Relaxed structures: F-43m CdTe(110) on P2/c ZnWO4(111)

3 cells of CdTe(110) on 2 of ZnWO4(111), with [001] along [10-1]; the film is strained by +4.3% and −4.7% in the plane and −0.6% along its normal. The learned potential PET-MAD placed the film on the substrate, for up to three pairs of terminations. DFT then relaxed up to 6 Å on each side of the interface, with the rest of the substrate held and the rest of the film rigid, and the same atoms of each slab alone.

The interface (30 Cd, 112 O, 30 Te, 28 W and 28 Zn atoms), relaxed in r2SCAN+rVV10:
228
Lattice="6.7971 0 0 0.3482 13.2198 0 0 0 56" pbc="T T F"
O 1.477 5.177 6.63
O 5.05 11.787 6.63
O 1.612 1.672 7.494
O 5.185 8.282 7.494
O 6.174 3.363 7.571
O 2.949 9.973 7.571
O 4.915 1.088 7.996
O 1.69 7.698 7.996
W 6.748 1.79 8.159
W 1.76 5.603 8.241
O 3.626 6.224 8.155
W 3.524 8.4 8.159
W 5.333 12.213 8.241
O 0.401 12.834 8.155
Zn 5.168 5.016 8.329
Zn 1.943 11.626 8.329
Zn 3.259 2.14 8.515
Zn 6.832 8.749 8.515
O 6.781 5.888 8.903
O 3.556 12.497 8.903
O 2.137 3.988 9.011
O 5.709 10.598 9.011
O 4.613 3.623 9.657
O 1.388 10.233 9.657
O 0.216 1.984 9.899
O 3.789 8.594 9.899
O 2.879 1.577 10.373
O 6.451 8.187 10.373
O 1.833 6.398 10.507
O 5.406 13.008 10.507
Zn 1.628 3.274 10.924
Zn 5.201 9.884 10.924
O 4.971 6.003 10.999
W 6.864 6.542 11
O 1.747 12.613 10.999
W 3.64 13.152 11
O 6.828 4.478 11.268
O 3.604 11.088 11.268
Zn 6.658 0.627 11.425
W 4.974 3.938 11.385
Zn 3.434 7.237 11.425
W 1.749 10.548 11.385
O 3.156 4.148 11.893
O 6.728 10.758 11.893
O 5.282 2.303 12.032
O 2.057 8.913 12.032
O 1.135 1.973 12.529
O 4.707 8.583 12.529
O 3.483 0.231 12.748
O 0.258 6.841 12.748
O 2.921 6.532 13.271
O 6.493 13.142 13.271
O 5.027 4.66 13.388
O 1.802 11.27 13.388
Zn 4.814 1.545 13.879
O 1.377 4.329 13.949
W 3.202 4.873 13.893
Zn 1.589 8.155 13.879
O 4.949 10.938 13.949
W 6.774 11.483 13.893
O 3.24 2.772 14.226
O 6.813 9.382 14.226
W 1.415 2.227 14.282
Zn 6.6 5.555 14.296
W 4.988 8.837 14.282
Zn 3.376 12.165 14.296
O 6.387 2.44 14.787
O 3.163 9.05 14.787
O 1.696 0.569 14.903
O 5.269 7.178 14.903
O 4.359 0.259 15.426
O 1.135 6.869 15.426
O 3.483 5.127 15.645
O 7.055 11.737 15.645
O 6.145 4.818 16.168
O 2.921 11.428 16.168
O 1.454 2.947 16.285
O 5.027 9.557 16.285
O 4.601 2.615 16.846
W 6.426 3.16 16.789
Zn 4.814 6.441 16.776
O 1.377 9.225 16.846
W 3.202 9.77 16.789
Zn 1.589 13.051 16.776
O 6.465 1.058 17.122
O 3.24 7.668 17.122
W 4.64 0.513 17.179
Zn 3.028 3.841 17.192
W 1.415 7.123 17.179
Zn 6.6 10.451 17.192
O 2.815 0.726 17.683
O 6.387 7.336 17.683
O 1.696 5.465 17.8
O 5.269 12.075 17.8
O 4.359 5.155 18.323
O 1.135 11.765 18.323
O 6.707 3.413 18.542
O 3.483 10.023 18.542
O 2.573 3.104 19.064
O 6.145 9.714 19.064
O 4.679 1.233 19.181
O 1.454 7.843 19.181
O 1.028 0.901 19.742
W 2.854 1.446 19.686
Zn 1.241 4.728 19.672
O 4.601 7.511 19.742
W 6.426 8.056 19.686
Zn 4.814 11.338 19.672
O 6.465 5.954 20.019
O 3.24 12.564 20.019
Zn 6.252 2.127 20.089
W 4.64 5.409 20.076
Zn 3.028 8.737 20.089
W 1.415 12.019 20.076
O 2.815 5.622 20.58
O 6.387 12.232 20.58
O 4.921 3.751 20.697
O 1.696 10.361 20.697
O 0.786 3.442 21.22
O 4.359 10.052 21.22
O 3.119 1.691 21.438
O 6.717 8.312 21.428
O 5.813 1.393 21.926
O 2.575 7.964 21.971
O 4.677 6.114 22.091
O 1.465 12.745 22.07
Zn 4.419 3.029 22.538
W 2.863 6.326 22.619
Zn 1.233 9.679 22.566
W 6.44 12.971 22.573
O 1.016 5.782 22.698
O 4.607 12.43 22.664
O 2.863 4.239 22.946
O 6.464 10.894 22.945
W 1.011 3.697 22.979
Zn 6.256 7.048 22.97
W 4.598 10.348 22.957
Zn 2.641 0.367 23.056
O 6.008 3.866 23.496
O 4.933 8.676 23.527
O 2.821 10.55 23.453
O 1.375 2.08 23.677
O 4.083 1.641 24.027
O 0.784 8.405 24.066
O 6.458 0.069 24.3
O 3.176 6.576 24.372
O 5.715 6.316 24.824
O 4.707 10.995 25.004
O 2.547 12.874 24.978
O 1.008 4.401 25.067
Zn 4.436 8.057 25.339
O 4.221 4.03 25.532
W 5.986 4.707 25.547
Zn 1.076 1.364 25.599
W 2.927 11.204 25.657
Zn 6.285 11.92 25.663
W 4.387 1.848 25.765
W 0.963 8.586 25.839
O 2.893 9.172 25.794
O 1.002 10.711 25.785
Zn 2.575 5.212 25.903
O 6.158 2.58 26.114
O 1.464 6.963 26.332
O 4.867 0.253 26.394
O 6.029 8.624 26.359
O 2.785 2.09 26.487
O 6.036 5.138 27.256
O 3.302 11.502 27.293
Te 0.941 0.393 28.371
Te 2.156 4.624 28.557
Cd 6.697 2.967 28.662
Cd 0.242 6.613 28.831
Te 1.355 9.163 28.812
Cd 6.67 11.427 29.23
Cd 2.716 0.54 30.578
Te 4.855 2.472 30.774
Te 5.007 6.945 30.798
Cd 3.244 9.106 30.842
Cd 3.329 4.765 31.107
Te 4.691 11.483 31.073
Te 1.317 0.377 33.132
Cd 6.422 2.617 33.132
Te 1.433 4.784 33.132
Cd 6.538 7.024 33.132
Te 1.549 9.19 33.132
Cd 6.654 11.43 33.132
Cd 2.965 0.414 35.426
Te 4.773 2.58 35.426
Cd 3.081 4.82 35.426
Te 4.889 6.987 35.426
Cd 3.197 9.227 35.426
Te 5.005 11.394 35.426
Te 1.317 0.377 37.721
Cd 6.422 2.617 37.721
Te 1.433 4.784 37.721
Cd 6.538 7.024 37.721
Te 1.549 9.19 37.721
Cd 6.654 11.43 37.721
Cd 2.965 0.414 40.015
Te 4.773 2.58 40.015
Cd 3.081 4.82 40.015
Te 4.889 6.987 40.015
Cd 3.197 9.227 40.015
Te 5.005 11.394 40.015
Te 1.317 0.377 42.309
Cd 6.422 2.617 42.31
Te 1.433 4.784 42.309
Cd 6.538 7.024 42.31
Te 1.549 9.19 42.309
Cd 6.654 11.43 42.31
Cd 2.965 0.414 44.604
Te 4.773 2.58 44.604
Cd 3.081 4.82 44.604
Te 4.889 6.987 44.604
Cd 3.197 9.227 44.604
Te 5.005 11.394 44.604
Te 1.256 0.382 46.845
Te 1.372 4.788 46.845
Te 1.488 9.195 46.845
Cd 6.343 2.619 46.994
Cd 6.459 7.026 46.994
Cd 6.575 11.432 46.994
Cd 3.434 0.444 48.54
Cd 3.55 4.851 48.54
Cd 3.666 9.258 48.54
Te 4.907 2.605 49.393
Te 5.024 7.011 49.393
Te 5.14 11.418 49.393

The strained slab of F-43m CdTe(110) alone (30 Cd and 30 Te atoms), relaxed in r2SCAN+rVV10:
60
Lattice="6.7971 0 0 0.3482 13.2198 0 0 0 34.56" pbc="T T F"
Te 1.455 0.406 6.757
Te 1.569 4.814 6.756
Te 1.686 9.221 6.756
Cd 0.096 2.652 7.607
Cd 0.211 7.06 7.609
Cd 0.327 11.466 7.609
Cd 2.891 0.419 9.154
Cd 3.006 4.827 9.153
Cd 3.121 9.232 9.154
Te 4.715 2.589 9.304
Te 4.831 6.996 9.306
Te 4.944 11.402 9.303
Te 1.318 0.382 11.542
Cd 6.423 2.622 11.543
Te 1.434 4.789 11.542
Cd 6.539 7.029 11.543
Te 1.55 9.196 11.542
Cd 6.655 11.435 11.543
Cd 2.966 0.419 13.837
Te 4.774 2.586 13.837
Cd 3.083 4.825 13.837
Te 4.891 6.992 13.837
Cd 3.199 9.232 13.837
Te 5.007 11.399 13.837
Te 1.318 0.382 16.131
Cd 6.423 2.622 16.132
Te 1.434 4.789 16.131
Cd 6.539 7.029 16.132
Te 1.55 9.196 16.131
Cd 6.655 11.435 16.132
Cd 2.966 0.419 18.426
Te 4.774 2.586 18.426
Cd 3.083 4.825 18.426
Te 4.891 6.992 18.426
Cd 3.199 9.232 18.426
Te 5.007 11.399 18.426
Te 1.318 0.382 20.72
Cd 6.423 2.622 20.721
Te 1.434 4.789 20.72
Cd 6.539 7.029 20.721
Te 1.55 9.196 20.72
Cd 6.655 11.435 20.721
Cd 2.966 0.419 23.015
Te 4.774 2.586 23.014
Cd 3.083 4.825 23.015
Te 4.891 6.992 23.014
Cd 3.199 9.232 23.015
Te 5.007 11.399 23.014
Te 1.257 0.387 25.256
Te 1.373 4.794 25.256
Te 1.489 9.2 25.256
Cd 6.344 2.624 25.405
Cd 6.46 7.031 25.405
Cd 6.576 11.437 25.405
Cd 3.435 0.45 26.951
Cd 3.551 4.856 26.951
Cd 3.667 9.263 26.951
Te 4.909 2.61 27.804
Te 5.025 7.017 27.804
Te 5.141 11.423 27.804
